Relaxed structures: R-3m Bi(0001) on I4/mmm Gd2BiO2(001)

5 cells of Bi(0001) on 6 of Gd2BiO2(001), with [10-10] along [010]; the film is strained by +3.0% and −0.9% in the plane and −1.1% along its normal. The learned potential PET-MAD placed the film on the substrate, for up to three pairs of terminations. DFT then relaxed up to 6 Å on each side of the interface, with the rest of the substrate held and the rest of the film rigid, and the same atoms of each slab alone.

The interface (Bi42Gd24O24), relaxed in r2SCAN+rVV10:
90
Lattice="-7.7642 0 0 -3.8821 -11.6463 0 0 0 38.4" pbc="T T F"
Bi -7.773 -7.764 7.639
Bi -3.891 -7.764 7.639
Bi -7.773 -3.882 7.639
Bi -3.891 -3.882 7.639
Bi -3.891 0 7.639
Bi -0.009 0 7.639
Gd -9.717 -9.704 10.102
Gd -5.835 -9.704 10.102
Gd -5.835 -5.822 10.102
Gd -1.952 -5.822 10.102
Gd -5.835 -1.94 10.102
Gd -1.952 -1.94 10.102
O -9.714 -11.645 11.206
O -5.832 -11.645 11.206
O -7.774 -9.704 11.206
O -3.891 -9.704 11.206
O -9.714 -7.763 11.206
O -5.832 -7.763 11.206
O -7.774 -5.822 11.206
O -3.891 -5.822 11.206
O -5.832 -3.881 11.206
O -1.95 -3.881 11.206
O -7.774 -1.94 11.206
O -3.891 -1.94 11.206
Gd -7.775 -11.644 12.285
Gd -3.893 -11.644 12.285
Gd -7.775 -7.762 12.285
Gd -3.893 -7.762 12.285
Gd -7.775 -3.88 12.285
Gd -3.893 -3.88 12.285
Bi -9.705 -9.705 14.485
Bi -5.823 -9.705 14.485
Bi -5.823 -5.823 14.485
Bi -1.941 -5.823 14.485
Bi -5.823 -1.941 14.485
Bi -1.941 -1.941 14.485
Gd -11.625 -11.641 16.714
Gd -7.778 -11.644 16.691
Gd -7.771 -7.769 16.729
Gd -3.875 -7.774 16.738
Gd -7.77 -3.889 16.689
Gd -3.906 -3.894 16.678
O -5.838 -3.874 17.84
O -1.959 -3.907 17.805
O -7.754 -1.94 17.834
O -3.911 -1.945 17.823
O -1.944 -0.002 17.838
O -9.687 -11.638 17.897
O -7.769 -9.716 17.865
O -3.864 -9.708 17.882
O -9.693 -7.769 17.923
O -5.83 -7.774 17.911
O -7.785 -5.829 17.879
O -3.887 -5.83 17.855
Gd -5.824 -9.739 18.942
Gd -1.972 -1.971 18.894
Gd -9.688 -9.711 19.02
Gd -5.843 -5.793 18.954
Gd -1.966 -5.799 18.978
Gd -5.833 -1.942 18.971
Bi -4.092 -3.968 21.178
Bi -8.031 -3.689 21.191
Bi -11.607 -11.626 21.297
Bi -3.762 -7.639 21.401
Bi -7.45 -9.402 21.683
Bi -3.042 -0.959 21.836
Bi -6.638 -6.435 22.183
Bi -5.93 -2.069 22.728
Bi -2.075 -5.47 22.842
Bi -10.067 -9.697 23.056
Bi -5.023 -5.003 25.235
Bi -1.146 -2.663 25.247
Bi -5.032 -9.649 25.28
Bi -8.875 -7.36 25.354
Bi -4.992 -0.324 25.363
Bi -7.633 -9.659 26.892
Bi -3.751 -7.33 26.892
Bi -7.633 -5 26.892
Bi -3.75 -2.671 26.892
Bi -7.633 -0.342 26.892
Bi -10.274 -9.641 29.419
Bi -6.392 -7.312 29.419
Bi -2.51 -4.983 29.419
Bi -6.392 -2.653 29.419
Bi -2.51 -0.324 29.419
Bi -5.13 -9.645 30.996
Bi -9.012 -7.315 30.996
Bi -5.13 -4.986 30.996
Bi -1.248 -2.657 30.996
Bi -5.13 -0.328 30.996

The strained slab of R-3m Bi(0001) alone (Bi30), relaxed in r2SCAN+rVV10:
30
Lattice="-7.7642 0 0 -3.8821 -11.6463 0 0 0 23.04" pbc="T T F"
Bi -7.725 -9.662 6.662
Bi -3.844 -7.332 6.664
Bi -7.725 -5.003 6.662
Bi -3.844 -2.674 6.664
Bi -7.725 -0.345 6.663
Bi -10.345 -9.662 8.263
Bi -6.464 -7.333 8.263
Bi -2.58 -5.004 8.263
Bi -6.464 -2.675 8.263
Bi -2.581 -0.345 8.263
Bi -5.224 -9.656 10.71
Bi -9.106 -7.327 10.71
Bi -5.224 -4.997 10.71
Bi -1.342 -2.668 10.71
Bi -5.225 -0.339 10.71
Bi -7.844 -9.659 12.293
Bi -3.962 -7.33 12.293
Bi -7.844 -5.001 12.293
Bi -3.962 -2.672 12.293
Bi -7.844 -0.343 12.293
Bi -10.486 -9.642 14.82
Bi -6.604 -7.312 14.82
Bi -2.722 -4.983 14.82
Bi -6.604 -2.654 14.82
Bi -2.722 -0.325 14.82
Bi -5.341 -9.645 16.397
Bi -9.223 -7.316 16.397
Bi -5.341 -4.987 16.397
Bi -1.459 -2.658 16.397
Bi -5.341 -0.328 16.397

The interface (Bi42Gd24O24), relaxed in r2SCAN+rVV10:
90
Lattice="-7.7642 0 0 -3.8821 -11.6463 0 0 0 38.4" pbc="T T F"
Gd -9.707 -9.702 7.565
Gd -5.825 -9.702 7.565
Gd -5.825 -5.82 7.565
Gd -1.943 -5.82 7.565
Gd -5.825 -1.938 7.565
Gd -1.943 -1.938 7.565
O -9.707 -11.645 8.519
O -5.825 -11.645 8.519
O -7.766 -9.702 8.516
O -3.884 -9.702 8.516
O -9.707 -7.763 8.519
O -5.824 -7.763 8.519
O -7.766 -5.82 8.516
O -3.884 -5.82 8.516
O -5.824 -3.88 8.519
O -1.942 -3.88 8.519
O -7.766 -1.938 8.516
O -3.884 -1.938 8.516
Gd -7.768 -11.645 9.739
Gd -3.886 -11.645 9.739
Gd -7.768 -7.763 9.739
Gd -3.886 -7.763 9.739
Gd -7.768 -3.881 9.739
Gd -3.886 -3.881 9.739
Bi -9.705 -9.705 11.789
Bi -5.823 -9.705 11.789
Bi -5.823 -5.823 11.789
Bi -1.941 -5.823 11.789
Bi -5.823 -1.941 11.789
Bi -1.941 -1.941 11.789
Gd -7.769 -7.731 13.928
Gd -3.874 -7.746 13.92
Gd -7.771 -0.032 13.929
Gd -3.875 -0.013 13.925
Gd -7.774 -3.879 14.006
Gd -3.859 -3.877 13.987
O -7.763 -9.695 15.007
O -3.882 -9.71 14.999
O -5.822 -7.75 15.032
O -5.824 -0.011 15.034
O -9.703 -7.736 15.079
O -7.776 -5.819 15.141
O -3.861 -5.824 15.093
O -5.814 -3.879 15.091
O -7.776 -1.942 15.144
O -3.861 -1.934 15.102
O -1.94 -0.024 15.082
O -1.934 -3.878 15.193
Gd -9.709 -9.71 16.126
Gd -5.819 -9.696 16.127
Gd -5.807 -5.84 16.209
Gd -5.809 -1.92 16.216
Gd -1.958 -5.855 16.26
Gd -1.956 -1.905 16.266
Bi -4.003 -3.913 18.435
Bi -8.05 -11.353 18.588
Bi -4.114 -8.016 18.57
Bi -11.407 -11.257 18.68
Bi -7.477 -8.167 18.704
Bi -7.129 -3.885 18.773
Bi -6.061 -6.192 21.206
Bi -2.252 -3.846 21.209
Bi -6.051 -1.542 21.202
Bi -6.035 -10.793 21.258
Bi -9.913 -8.563 21.263
Bi -8.675 -6.199 22.796
Bi -0.896 -1.496 22.795
Bi -8.658 -10.865 22.883
Bi -4.767 -8.511 22.878
Bi -4.827 -3.865 22.858
Bi -11.339 -10.861 25.204
Bi -7.458 -8.527 25.209
Bi -3.562 -6.204 25.234
Bi -7.452 -3.869 25.237
Bi -3.571 -1.547 25.222
Bi -6.188 -10.864 26.815
Bi -10.07 -8.535 26.815
Bi -6.188 -6.206 26.815
Bi -2.306 -3.877 26.815
Bi -6.188 -1.547 26.815
Bi -8.829 -10.847 29.342
Bi -4.947 -8.517 29.342
Bi -8.829 -6.188 29.342
Bi -4.947 -3.859 29.342
Bi -1.065 -1.53 29.342
Bi -3.685 -10.85 30.919
Bi -7.567 -8.521 30.919
Bi -3.685 -6.192 30.919
Bi -7.567 -3.862 30.919
Bi -3.685 -1.533 30.919
